Relaxed crystal structures

PrOCl (P4/nmm), relaxed in r2SCAN:
{"group": "P4/nmm", "origin": 2, "cell": {"a": 4.086, "c": 6.845}, "sites": [["Pr", "2c", 0.25, 0.25, 0.1747], ["O", "2a", 0.75, 0.25, 0], ["Cl", "2c", 0.25, 0.25, 0.6288]]}

RaF2 (P4/nmm), relaxed in r2SCAN:
{"group": "P4/nmm", "origin": 2, "cell": {"a": 4.115, "c": 7.009}, "sites": [["Ra", "2c", 0.25, 0.25, 0.2438], ["F", "2a", 0.75, 0.25, 0], ["F", "2c", 0.25, 0.25, 0.638]]}
